Relaxed structures from a DFT study of the reaction Si-CH3 + NH3 → Si-NH2 + CH4 of one molecule with one Si-CH3 bond in organosilicate glass (SiCOH) with one methyl group to each Si (modelled as Si22C22O33H66)

They can include metastable forms, forms that only their symmetry keeps from distorting, and reference structures, such as a clean host or a free molecule. Many lattices were held, and may come from another functional. Learned potentials proposed many of the starting structures, and made any amorphous part.

A cell of the film after the reaction, with the volatile product taken out (21 C, 65 H, 1 N, 33 O and 22 Si atoms), relaxed in r2SCAN+rVV10:
142
Lattice="11.7805 -0.0868 0.4694 -0.0951 12.0112 -0.5051 0.4679 -0.5009 11.1745" pbc="T T T"
O 1.148 5.682 -0.04
O 0.909 10.909 0.284
C 10.513 0.355 0.53
H 10.971 1.349 0.521
Si 2.497 10.954 0.65
Si 2.604 5.804 0.689
H 5.543 9.073 0.843
H 2.885 1.374 0.954
H 8.152 9.547 0.963
H 10.271 3.749 1.147
O 2.838 7.362 1.061
H 7.321 11.836 1.076
O 7.272 2.836 1.194
H 9.34 5.247 1.234
C 8.841 8.717 1.153
H 8.232 7.831 1.363
H 10.156 0.156 1.546
H 5.697 7.487 1.602
C 3.18 0.605 1.673
H 4.274 0.588 1.682
C 9.638 4.359 1.801
C 5.319 8.505 1.753
O 2.771 9.88 1.84
H 2.588 3.696 1.996
H 0.848 1.711 2.089
Si 3.5 8.439 2.101
H 9.411 8.95 2.055
C 2.74 4.758 2.203
H 6.131 0.684 2.421
Si 8.164 3.435 2.427
H 6.436 11.037 2.4
C 6.95 -0.026 2.561
H 10.264 4.703 2.632
H 3.759 4.863 2.596
H 5.885 8.946 2.579
H 2.836 0.898 2.668
C 0.202 2.229 2.8
H 0.455 3.292 2.791
H 10.95 2.044 2.93
H 6.76 5.402 2.915
H 2.045 5.058 2.993
O 8.664 2.136 3.297
H 11.288 9.161 3.334
O 9.325 11.691 3.436
C 7.069 4.507 3.469
Si 8.141 0.672 3.77
H 6.168 3.964 3.772
C 3.159 7.95 3.853
H 2.085 7.829 4.033
H 3.653 7.006 4.105
N 10.638 9.362 4.088
H 3.426 11.337 4.165
H 7.575 4.834 4.385
H 4.687 0.648 4.521
Si 0.31 1.538 4.492
H 3.53 8.711 4.549
Si 10.346 10.988 4.491
H 7.611 9.063 4.819
H 10.807 8.729 4.864
O 11.814 -0.159 4.984
H 0.463 5.169 4.956
O 1.775 1.776 5.148
H 4.093 4.976 5.092
C 4.075 0.087 5.234
O 7.401 0.837 5.214
H 1.398 9.995 5.338
H 6.667 10.473 5.331
H 4.653 11.591 5.427
C 7.213 9.596 5.692
O 10.944 2.16 5.861
H 1.621 4.267 5.945
C 1.01 5.173 5.907
H 1.675 6.042 5.903
H 5.429 5.72 5.99
O 9.667 11.032 5.973
C 4.502 5.146 6.093
Si 2.909 1.179 6.151
H 6.506 8.934 6.199
O 6.206 2.934 6.299
H 7.722 6.699 6.364
C 1.177 9.723 6.375
H 1.495 8.688 6.529
Si 7.218 1.703 6.559
H 3.785 5.752 6.653
O 3.639 2.485 6.779
Si 8.611 10.095 6.792
Si 4.844 3.554 6.946
H 11.871 9.674 6.976
O 8.622 2.267 7.087
Si 10.218 2.475 7.275
H 8.303 5.287 7.257
O 9.451 8.8 7.284
O 2.198 0.357 7.363
C 8.012 6.336 7.357
Si 1.99 10.893 7.544
O 10.414 4.06 7.572
O 6.548 0.753 7.694
Si 11.568 5.182 7.746
O 10.854 6.646 7.675
H 5.201 8.018 7.792
O 3.497 10.384 7.918
H 7.133 6.384 8.006
Si 9.417 7.343 8.007
O 8.105 10.923 8.104
H 10.749 0.401 8.473
O 5.06 3.814 8.534
H 1.495 7.897 8.491
C 10.874 1.471 8.66
O 0.46 5.053 8.75
H 11.941 1.661 8.82
H 2.897 6.854 8.81
C 5.397 8.405 8.796
H 7.795 3.922 8.947
H 6.481 8.502 8.923
O 1.134 11.058 8.912
Si 7.042 -0.03 9.031
Si 4.566 10.03 9.092
H 2.225 2.915 9.228
O 5.678 11.219 9.154
C 2.021 7.331 9.265
H 5.049 7.653 9.512
H 3.13 1.43 9.551
H 10.343 1.716 9.584
O 9.323 7.57 9.614
C 2.935 2.443 9.915
Si 4.488 3.43 10.01
C 8.077 3.864 10
Si 0.89 6.058 9.967
H 2.374 8.033 10.023
O 7.644 1.008 10.11
H 9.17 3.82 10.054
O 11.276 9.179 10.429
H 7.759 4.8 10.477
O 3.816 9.986 10.522
Si 12.084 10.56 10.716
Si 7.268 2.433 10.827
O 5.646 2.599 10.796
O 4.221 4.839 10.796
Si 10.342 7.912 10.846
H 2.437 2.373 10.888
H 10.118 -0.133 11.031
O 11.332 6.636 11.079

A cell of the film after the reaction, with the volatile product taken out (21 C, 65 H, 1 N, 33 O and 22 Si atoms), relaxed in r2SCAN+rVV10:
142
Lattice="11.7805 -0.0868 0.4694 -0.0951 12.0112 -0.5051 0.4679 -0.5009 11.1745" pbc="T T T"
O 1.153 5.682 -0.052
O 0.925 10.918 0.287
C 10.527 0.358 0.531
H 10.988 1.35 0.511
Si 2.605 5.809 0.683
Si 2.511 10.963 0.656
H 5.532 9.087 0.773
H 2.898 1.382 0.964
H 8.15 9.5 1.01
H 10.286 3.751 1.146
O 2.831 7.369 1.056
H 7.344 11.817 1.077
O 7.279 2.84 1.191
H 9.349 5.246 1.224
C 8.842 8.668 1.173
H 8.236 7.773 1.357
H 5.7 7.49 1.503
H 10.175 0.171 1.551
C 3.189 0.614 1.685
H 4.283 0.6 1.703
C 5.331 8.507 1.68
C 9.649 4.361 1.796
O 2.784 9.885 1.843
H 2.587 3.702 1.993
H 0.865 1.743 2.097
Si 3.523 8.444 2.079
H 9.416 8.876 2.08
C 2.741 4.765 2.197
H 6.151 0.68 2.4
Si 8.175 3.437 2.422
H 6.447 11.037 2.403
H 5.923 8.934 2.495
C 6.967 -0.031 2.556
H 10.271 4.711 2.627
H 3.761 4.87 2.59
H 2.837 0.905 2.678
C 0.212 2.247 2.812
H 0.454 3.313 2.813
H 10.961 2.055 2.939
H 6.797 5.419 2.929
H 2.047 5.068 2.987
O 8.676 2.137 3.289
H 11.321 9.181 3.334
O 9.336 11.696 3.438
C 7.088 4.511 3.472
Si 8.152 0.675 3.765
H 6.176 3.977 3.76
C 3.224 7.955 3.839
H 2.155 7.824 4.038
H 3.731 7.017 4.087
N 10.658 9.37 4.081
H 3.429 11.335 4.168
H 7.592 4.815 4.396
H 4.696 0.641 4.536
Si 0.321 1.546 4.499
H 3.598 8.723 4.526
Si 10.36 10.993 4.49
H 7.609 9.068 4.824
H 0.438 5.186 4.936
H 10.825 8.734 4.855
O 11.827 -0.152 4.981
H 4.09 4.962 5.086
C 4.079 0.079 5.244
O 7.406 0.845 5.206
O 1.786 1.778 5.157
H 1.404 10.003 5.332
H 6.693 10.502 5.319
H 4.653 11.578 5.437
C 7.22 9.617 5.691
O 10.954 2.162 5.872
H 1.601 4.277 5.913
C 0.993 5.186 5.883
H 1.662 6.052 5.877
H 5.418 5.719 5.986
O 9.683 11.034 5.972
C 4.495 5.139 6.087
Si 2.915 1.174 6.161
H 6.495 8.975 6.201
O 6.212 2.938 6.297
H 7.684 6.729 6.394
C 1.212 9.703 6.367
H 1.58 8.681 6.497
Si 7.222 1.706 6.554
H 3.771 5.741 6.643
O 3.649 2.475 6.794
Si 8.621 10.104 6.792
Si 4.849 3.553 6.947
H 11.907 9.602 6.985
O 8.627 2.266 7.086
H 8.305 5.302 7.233
Si 10.222 2.48 7.28
O 9.452 8.805 7.285
O 2.198 0.35 7.37
C 8.004 6.344 7.368
Si 1.998 10.883 7.546
O 10.41 4.067 7.572
O 6.552 0.753 7.686
Si 11.567 5.188 7.736
O 10.849 6.652 7.686
H 5.234 8.035 7.793
O 3.508 10.389 7.929
H 7.141 6.362 8.04
Si 9.412 7.351 8.014
O 8.119 10.935 8.104
H 10.753 0.413 8.491
O 5.07 3.822 8.533
H 1.493 7.9 8.483
C 10.876 1.485 8.672
O 0.483 5.053 8.728
H 11.942 1.677 8.831
H 2.905 6.88 8.831
C 5.412 8.413 8.804
O 1.127 11.031 8.906
Si 7.052 -0.02 9.027
H 7.802 3.946 8.953
H 6.494 8.505 8.952
Si 4.581 10.038 9.099
H 2.235 2.92 9.225
O 5.692 11.229 9.158
C 2.015 7.345 9.269
H 3.142 1.437 9.545
H 5.049 7.655 9.507
H 10.343 1.733 9.594
O 9.315 7.588 9.62
C 2.945 2.448 9.912
Si 4.496 3.438 10.009
C 8.08 3.885 10.007
Si 0.893 6.056 9.954
H 2.345 8.055 10.029
O 7.654 1.026 10.099
H 9.173 3.851 10.066
H 7.751 4.816 10.487
O 11.277 9.17 10.469
O 3.834 9.996 10.53
Si 12.09 10.554 10.724
Si 7.276 2.446 10.825
O 5.653 2.608 10.796
O 4.227 4.847 10.794
H 2.445 2.375 10.884
Si 10.339 7.899 10.857
H 10.128 -0.133 11.037
O 11.32 6.612 11.059

A cell of the film after the gas was taken out (22 C, 66 H, 33 O and 22 Si atoms), relaxed in r2SCAN+rVV10:
143
Lattice="11.7805 -0.0868 0.4694 -0.0951 12.0112 -0.5051 0.4679 -0.5009 11.1745" pbc="T T T"
O 1.1 5.552 0.066
O 0.883 10.731 0.313
C 10.496 0.197 0.577
H 10.942 1.196 0.586
Si 2.468 10.8 0.691
Si 2.569 5.667 0.771
H 7.938 9.325 0.761
H 5.497 8.96 0.892
H 2.825 1.223 0.967
O 2.814 7.225 1.137
C 8.825 8.801 1.127
H 7.269 11.672 1.141
H 10.231 3.592 1.173
O 7.21 2.712 1.253
H 9.303 5.091 1.267
H 10.145 -0.021 1.592
H 5.68 7.366 1.63
C 3.135 0.465 1.691
H 4.229 0.46 1.691
H 8.482 7.921 1.682
C 9.606 4.203 1.833
C 5.295 8.379 1.798
H 9.339 9.467 1.823
O 2.75 9.748 1.897
H 0.798 1.537 2.136
H 2.562 3.554 2.067
C 6.796 11.852 2.112
Si 3.478 8.309 2.166
C 2.72 4.615 2.278
H 6.094 0.572 2.454
Si 8.132 3.289 2.475
H 6.345 10.921 2.465
H 5.87 8.819 2.619
H 2.796 0.764 2.686
H 10.242 4.547 2.657
H 3.742 4.716 2.665
H 0.43 3.12 2.846
C 0.165 2.06 2.855
H 10.908 1.888 2.996
H 6.764 5.272 2.998
H 2.03 4.913 3.074
H 11.296 9.054 3.115
O 8.63 1.982 3.334
C 7.07 4.37 3.542
O 9.265 11.528 3.481
Si 8.093 0.527 3.821
H 6.165 3.838 3.854
C 3.148 7.827 3.921
H 9.819 8.465 3.903
C 10.71 9.084 4.04
H 2.076 7.691 4.102
H 3.656 6.892 4.178
H 3.44 11.214 4.191
H 4.687 0.534 4.538
Si 0.285 1.367 4.546
H 7.595 4.68 4.452
Si 10.309 10.817 4.517
O 11.685 11.681 4.532
H 3.509 8.597 4.613
H 11.311 8.63 4.835
H 7.511 8.873 4.945
H 4.102 4.867 5.145
H 0.559 4.963 5.103
O 1.756 1.603 5.186
C 4.087 -0.032 5.256
O 7.366 0.704 5.27
H 1.425 9.865 5.4
H 6.639 10.334 5.43
H 4.676 11.478 5.443
C 7.166 9.454 5.81
O 10.932 1.999 5.925
H 5.475 5.575 6.016
O 9.632 10.878 6.007
C 1.053 4.986 6.082
C 4.532 5.032 6.137
H 1.716 5.855 6.097
Si 2.917 1.048 6.18
H 1.66 4.08 6.171
O 6.208 2.802 6.386
H 7.739 6.545 6.39
H 6.451 8.835 6.36
C 1.166 9.617 6.434
Si 7.2 1.553 6.629
H 1.43 8.57 6.607
H 3.843 5.665 6.702
O 3.626 2.376 6.787
Si 8.601 9.954 6.865
Si 4.835 3.435 6.997
H 11.86 9.619 7.008
O 8.614 2.087 7.16
Si 10.208 2.312 7.339
H 8.285 5.138 7.312
O 2.242 0.228 7.412
C 8.004 6.192 7.393
O 9.434 8.663 7.367
O 10.391 3.9 7.634
Si 2.007 10.769 7.596
O 10.841 6.491 7.71
O 6.52 0.596 7.755
Si 11.538 5.024 7.849
H 5.169 7.826 7.866
H 7.113 6.259 8.023
O 3.502 10.224 7.966
Si 9.409 7.191 8.053
O 8.117 10.804 8.172
H 10.743 0.244 8.543
H 1.488 7.702 8.53
O 5.007 3.692 8.59
C 10.873 1.315 8.724
H 11.942 1.501 8.877
O 0.34 4.918 8.894
H 2.858 6.623 8.875
C 5.371 8.224 8.866
H 7.741 3.78 8.997
H 6.457 8.31 8.988
O 1.162 10.971 8.966
Si 7.027 -0.178 9.094
Si 4.559 9.86 9.148
O 5.684 11.036 9.215
H 2.17 2.823 9.275
C 2.002 7.145 9.319
H 3.049 1.321 9.581
H 10.348 1.565 9.65
H 5.018 7.483 9.591
O 9.324 7.385 9.667
C 2.871 2.332 9.958
H 2.385 7.86 10.049
Si 4.434 3.3 10.064
C 8.022 3.727 10.05
H 9.115 3.681 10.104
Si 0.841 5.931 10.077
O 7.601 0.874 10.175
O 11.28 9.058 10.36
H 7.705 4.666 10.522
O 3.799 9.823 10.573
Si 12.081 10.426 10.733
O 5.589 2.458 10.843
H 2.367 2.258 10.928
Si 7.213 2.3 10.883
O 4.171 4.704 10.862
Si 10.339 7.828 10.868
H 10.099 -0.289 11.082
O 11.325 6.574 11.213

A cell of the film with the gas or its products, at a minimum along the reaction's path (22 C, 69 H, 1 N, 33 O and 22 Si atoms), relaxed in r2SCAN+rVV10:
147
Lattice="11.7805 -0.0868 0.4694 -0.0951 12.0112 -0.5051 0.4679 -0.5009 11.1745" pbc="T T T"
O 0.865 10.363 0.042
Si 2.507 5.602 0.538
C 10.671 0.139 0.607
H 11.213 1.09 0.645
H 7.938 9.208 0.62
Si 2.362 10.691 0.611
H 5.48 8.963 0.819
O 2.861 7.141 0.91
C 8.852 8.68 0.909
H 2.167 1.102 1.006
O 7.247 2.73 0.98
H 7.265 11.705 1.039
H 9.141 5.266 1.136
H 10.237 3.89 1.291
H 8.555 7.785 1.465
H 10.407 -0.13 1.635
H 5.736 7.38 1.562
H 9.41 9.333 1.583
C 2.574 0.401 1.743
C 5.278 8.365 1.713
H 2.09 3.548 1.844
C 9.444 4.448 1.799
O 2.692 9.627 1.791
H 3.618 0.682 1.916
Si 3.457 8.195 2.011
C 2.411 4.571 2.059
Si 8.028 3.357 2.268
H 6.049 0.537 2.363
H 6.438 10.929 2.403
C 6.904 -0.128 2.525
H 3.404 4.508 2.521
H 5.782 8.84 2.561
H 2.033 0.532 2.684
H 9.884 4.899 2.697
H 1.726 4.997 2.798
H 6.349 5.089 2.785
H 11.442 9.299 2.919
H 11.61 1.831 3.11
O 8.641 2.067 3.07
C 6.77 4.225 3.315
O 9.339 11.66 3.275
H 0.487 3.336 3.473
Si 8.143 0.64 3.648
H 5.944 3.545 3.551
H 9.965 8.585 3.597
C 3.088 7.642 3.736
C 10.813 9.242 3.815
H 2.01 7.533 3.891
H 3.562 6.684 3.969
H 3.487 10.93 4.007
C 11.615 2.384 4.055
H 10.598 2.743 4.225
H 7.188 4.571 4.265
Si 10.259 10.9 4.383
H 4.933 0.065 4.478
H 3.457 8.379 4.459
H 11.398 8.769 4.61
C 4.109 11.587 4.625
H 0.361 5.262 4.677
H 7.278 8.659 4.805
Si 0.39 1.432 4.992
O 2.014 1.366 5.027
H 4.195 4.637 4.952
O 7.522 0.89 5.128
H 6.562 10.256 5.058
O 11.634 -0.195 5.266
H 1.358 9.909 5.255
H 4.66 10.976 5.344
H 1.508 4.236 5.566
C 0.907 5.148 5.62
C 6.938 9.367 5.572
H 1.587 6.001 5.711
O 9.364 10.772 5.744
Si 3.167 0.802 6.024
C 4.485 4.847 5.985
H 5.294 5.583 5.971
H 6.106 8.904 6.109
H 7.569 6.473 6.198
H 1.558 8.516 6.326
C 1.201 9.548 6.276
O 6.549 2.961 6.445
O 4.029 2.074 6.524
H 3.623 5.294 6.49
Si 7.451 1.617 6.568
Si 8.371 9.839 6.632
O 11.684 1.904 6.89
Si 5.005 3.319 6.864
H 11.901 9.44 6.933
H 8.219 5.053 7.029
O 9.251 8.581 7.101
O 8.903 1.89 7.185
C 7.899 6.088 7.17
O 2.454 0.09 7.313
O 10.35 3.926 7.405
O 10.752 6.518 7.446
O 6.593 0.619 7.535
Si 11.49 5.057 7.488
Si 2.065 10.649 7.479
H 10.51 -0.343 7.584
Si 10.383 2.278 7.85
H 7.042 6.091 7.848
Si 9.289 7.117 7.805
H 5.525 7.902 7.963
O 3.47 9.979 7.953
O 7.956 10.676 7.978
H 1.575 7.862 8.337
N 10.563 0.267 8.4
O 0.525 5.026 8.439
O 4.946 3.575 8.462
H 2.948 6.789 8.642
H 7.664 3.74 8.719
H 11.48 0.143 8.83
O 1.135 10.939 8.794
Si 6.973 -0.182 8.887
H 2.163 2.633 9.001
C 5.521 8.275 8.991
O 5.568 11.149 9
H 9.858 -0.063 9.058
C 2.071 7.259 9.101
Si 4.585 9.86 9.131
H 6.563 8.392 9.311
O 9.208 7.341 9.419
H 2.984 1.157 9.523
H 5.066 7.5 9.616
C 10.672 2.53 9.689
Si 0.902 5.978 9.704
C 2.796 2.201 9.784
C 7.694 3.807 9.807
H 11.694 2.194 9.906
Si 4.371 3.14 9.918
H 2.411 7.919 9.9
O 7.635 0.845 9.954
H 10.612 3.568 10.008
H 8.7 4.107 10.099
H 7.008 4.613 10.097
O 11.131 9.071 10.058
H 10.005 1.927 10.309
Si 12.069 10.304 10.55
Si 7.143 2.261 10.649
Si 10.28 7.77 10.57
O 3.894 9.958 10.585
H 2.224 2.231 10.717
O 5.509 2.24 10.671
O 4.163 4.531 10.75
O 11.325 6.545 10.805
O 1.574 5.07 10.88
H 10.201 -0.19 11.244

A cell of the film with the gas or its products, at a minimum along the reaction's path (22 C, 69 H, 1 N, 33 O and 22 Si atoms), relaxed in r2SCAN+rVV10:
147
Lattice="11.7805 -0.0868 0.4694 -0.0951 12.0112 -0.5051 0.4679 -0.5009 11.1745" pbc="T T T"
O 0.84 10.626 0.086
H 9.869 2.869 0.348
H 10.902 1.027 0.527
Si 2.638 5.602 0.536
H 7.995 9.174 0.495
Si 2.406 10.72 0.532
H 11.511 3.415 0.792
C 8.877 8.625 0.844
H 9.889 11.765 0.827
H 2.82 1.156 0.948
O 2.988 7.144 0.879
H 5.559 8.974 0.864
O 7.522 2.671 0.982
H 7.304 11.668 0.971
H 8.524 7.744 1.388
H 9.409 9.27 1.545
C 3.038 0.354 1.656
H 5.775 7.434 1.705
O 2.669 9.623 1.701
H 4.127 0.31 1.76
H 8.646 5.453 1.83
C 5.312 8.426 1.78
H 0.708 1.493 1.891
H 2.311 3.553 1.875
C 6.772 11.847 1.911
Si 3.481 8.234 1.99
C 2.456 4.617 2.081
H 6.084 0.569 2.201
H 6.295 10.917 2.227
Si 7.754 3.242 2.49
H 5.648 4.445 2.462
H 9.936 4.421 2.454
H 2.619 0.612 2.631
H 0.296 3.051 2.634
C 8.889 4.701 2.588
H 5.774 8.942 2.627
H 3.358 4.702 2.695
H 1.612 4.966 2.684
H 10.813 1.778 2.8
H 11.271 9.04 2.895
C 11.857 1.894 3.103
H 5.391 2.866 3.215
C 6.087 3.711 3.151
O 8.464 2.013 3.319
O 9.217 11.528 3.3
H 8.786 5.168 3.576
Si 8.014 0.495 3.69
C 3.057 7.7 3.709
H 9.789 8.423 3.656
H 1.978 7.552 3.827
C 10.669 9.053 3.81
H 3.561 6.767 3.98
H 3.383 11.1 4.048
H 6.163 4.164 4.141
Si 0.24 1.316 4.332
Si 10.254 10.775 4.315
H 4.644 0.407 4.374
H 3.37 8.464 4.43
O 11.631 11.632 4.365
H 11.264 8.598 4.61
H 0.28 4.793 4.67
H 7.444 8.815 4.688
O 1.723 1.542 4.959
C 4.028 -0.134 5.099
O 7.279 0.572 5.145
H 4.076 4.85 5.115
H 1.359 9.866 5.212
H 6.542 10.225 5.262
H 4.605 11.394 5.31
H 1.538 5.76 5.457
H 1.563 3.989 5.589
C 0.913 4.868 5.563
C 7.1 9.342 5.587
O 10.901 2.006 5.676
O 9.564 10.786 5.8
Si 2.859 0.982 5.982
C 4.421 4.963 6.146
H 7.732 6.347 6.103
H 6.414 8.674 6.117
O 6.18 2.732 6.236
H 5.297 5.618 6.15
C 1.215 9.532 6.245
H 1.626 8.523 6.332
Si 7.178 1.484 6.474
O 3.59 2.289 6.602
Si 8.545 9.825 6.633
H 3.622 5.453 6.713
O 8.614 2.033 6.931
Si 4.803 3.324 6.886
H 11.916 9.383 6.895
Si 10.212 2.185 7.134
H 8.227 4.981 7.111
C 7.973 6.044 7.129
O 9.391 8.521 7.08
O 2.15 0.192 7.215
O 10.805 6.337 7.38
Si 1.986 10.734 7.414
Si 11.606 4.921 7.505
O 6.538 0.551 7.636
O 10.532 3.707 7.588
H 7.076 6.168 7.743
H 5.064 7.794 7.73
Si 9.389 7.044 7.76
O 3.497 10.271 7.829
O 8.086 10.656 7.964
H 10.348 0.15 8.28
N 10.718 1.094 8.321
H 1.554 7.882 8.323
O 0.661 4.986 8.431
O 5.02 3.479 8.484
H 11.687 1.07 8.62
H 2.975 6.859 8.608
H 7.606 3.69 8.741
C 5.359 8.227 8.691
H 6.449 8.334 8.701
O 1.098 10.938 8.755
Si 7.066 -0.266 8.938
Si 4.553 9.864 9.002
C 2.087 7.296 9.075
O 5.701 11.013 9.092
H 2.304 2.554 9.176
O 9.334 7.25 9.372
H 5.093 7.507 9.472
H 3.192 1.08 9.585
C 8.029 3.632 9.744
H 9.117 3.599 9.658
Si 0.997 5.958 9.696
C 2.985 2.105 9.908
H 2.415 7.963 9.872
O 7.738 0.742 9.999
Si 4.537 3.095 9.99
O 11.27 8.956 10.071
H 11.515 2.756 10.254
H 7.755 4.557 10.27
O 3.801 9.832 10.43
Si 12.032 10.327 10.511
Si 10.369 7.688 10.556
Si 7.369 2.191 10.667
O 5.735 2.281 10.736
H 10.094 -0.313 10.818
O 4.314 4.496 10.798
O 1.739 5.071 10.836
O 11.399 6.453 10.821
H 2.447 2.066 10.86
C 11.164 3.02 11.25
H 10.828 4.056 11.252
C 10.896 -0.445 11.552

A cell of the film with the gas or its products, at a minimum along the reaction's path (22 C, 69 H, 1 N, 33 O and 22 Si atoms), relaxed in r2SCAN+rVV10:
147
Lattice="11.7805 -0.0868 0.4694 -0.0951 12.0112 -0.5051 0.4679 -0.5009 11.1745" pbc="T T T"
O 0.806 10.602 0.089
H 9.841 2.85 0.309
H 10.782 0.993 0.474
Si 2.594 5.569 0.515
H 7.976 9.136 0.495
Si 2.369 10.712 0.541
H 5.506 9.001 0.748
H 11.455 3.382 0.849
C 8.855 8.58 0.838
O 2.936 7.115 0.852
H 9.898 11.723 0.888
H 2.719 1.154 1.006
O 7.497 2.644 0.971
H 7.236 11.616 1.001
H 8.497 7.697 1.377
H 5.749 7.412 1.482
H 9.394 9.214 1.543
C 5.3 8.401 1.641
C 2.963 0.345 1.697
O 2.654 9.596 1.687
H 4.053 0.33 1.797
H 8.599 5.429 1.791
H 0.619 1.546 1.923
H 2.224 3.538 1.871
Si 3.48 8.208 1.938
C 6.716 11.828 1.941
C 2.383 4.602 2.067
H 6.035 0.554 2.221
H 6.229 10.913 2.285
H 5.593 4.419 2.411
Si 7.705 3.229 2.479
H 9.883 4.416 2.455
H 5.813 8.862 2.49
C 8.833 4.694 2.568
H 2.54 0.571 2.677
H 0.197 3.079 2.71
H 3.281 4.681 2.688
H 1.539 4.971 2.658
H 10.725 1.795 2.861
H 11.237 9.016 2.878
C 6.027 3.694 3.113
C 11.77 1.92 3.155
H 5.335 2.846 3.174
O 8.414 2.009 3.32
O 9.193 11.529 3.278
H 8.713 5.182 3.543
Si 7.98 0.485 3.696
C 3.133 7.678 3.676
H 9.759 8.4 3.652
H 2.061 7.522 3.838
C 10.637 9.036 3.794
H 3.657 6.752 3.931
H 6.086 4.156 4.1
H 3.382 11.068 4.112
Si 10.223 10.76 4.295
O 11.613 11.602 4.332
H 4.634 0.383 4.442
Si 0.212 1.287 4.355
H 3.468 8.45 4.378
H 0.214 4.799 4.629
H 11.238 8.593 4.597
H 7.449 8.812 4.662
O 1.719 1.513 4.92
H 4.006 4.845 5.119
C 4.011 -0.155 5.162
O 7.272 0.569 5.162
H 1.327 9.857 5.226
H 6.513 10.2 5.234
H 1.493 5.739 5.412
H 4.578 11.389 5.392
H 1.483 3.968 5.544
C 0.849 4.859 5.519
C 7.087 9.327 5.561
O 10.924 1.921 5.797
O 9.527 10.783 5.767
Si 2.813 0.969 5.995
C 4.353 4.956 6.15
H 7.743 6.354 6.054
H 6.408 8.643 6.08
O 6.1 2.72 6.197
H 5.229 5.612 6.153
H 1.73 8.524 6.315
C 1.236 9.496 6.256
Si 7.129 1.504 6.47
O 3.521 2.281 6.629
Si 8.518 9.839 6.618
H 3.554 5.443 6.718
O 8.538 2.112 6.938
Si 4.742 3.315 6.882
H 11.95 9.261 6.93
H 8.185 5.003 7.107
C 7.952 6.071 7.093
O 9.37 8.548 7.091
O 2.041 0.194 7.204
Si 10.139 2.208 7.176
O 10.793 6.378 7.359
Si 1.944 10.741 7.421
O 10.417 3.775 7.523
Si 11.549 4.935 7.465
O 6.489 0.578 7.639
H 7.042 6.23 7.68
Si 9.366 7.061 7.742
H 5.018 7.874 7.705
O 3.476 10.36 7.845
O 8.014 10.649 7.943
H 1.531 7.857 8.296
N 10.605 1.107 8.358
O 0.615 4.963 8.386
H 11.567 0.81 8.477
O 4.99 3.466 8.478
H 2.955 6.841 8.6
C 5.328 8.292 8.667
H 6.419 8.395 8.663
H 7.574 3.755 8.772
O 1.048 10.924 8.762
Si 7.039 -0.244 8.925
Si 4.528 9.926 9.011
C 2.056 7.27 9.054
O 5.678 11.076 9.134
H 10.041 0.933 9.179
H 2.287 2.473 9.153
O 9.301 7.229 9.36
H 5.069 7.565 9.443
H 3.192 1.025 9.614
H 9.075 3.695 9.707
Si 0.965 5.923 9.657
C 7.985 3.681 9.779
O 7.773 0.78 9.945
C 2.968 2.057 9.903
H 2.368 7.936 9.86
Si 4.509 3.063 9.979
O 11.253 8.912 10.073
H 11.573 2.725 10.284
H 7.674 4.582 10.325
O 3.769 9.863 10.432
Si 10.341 7.647 10.545
Si 11.995 10.291 10.515
O 5.715 2.245 10.71
Si 7.348 2.2 10.657
O 4.289 4.452 10.808
O 1.716 5.026 10.783
O 11.369 6.407 10.797
H 9.977 -0.485 10.89
H 2.423 2.04 10.852
H 10.828 4.029 11.236
C 11.159 2.991 11.255
C 10.831 -0.512 11.574
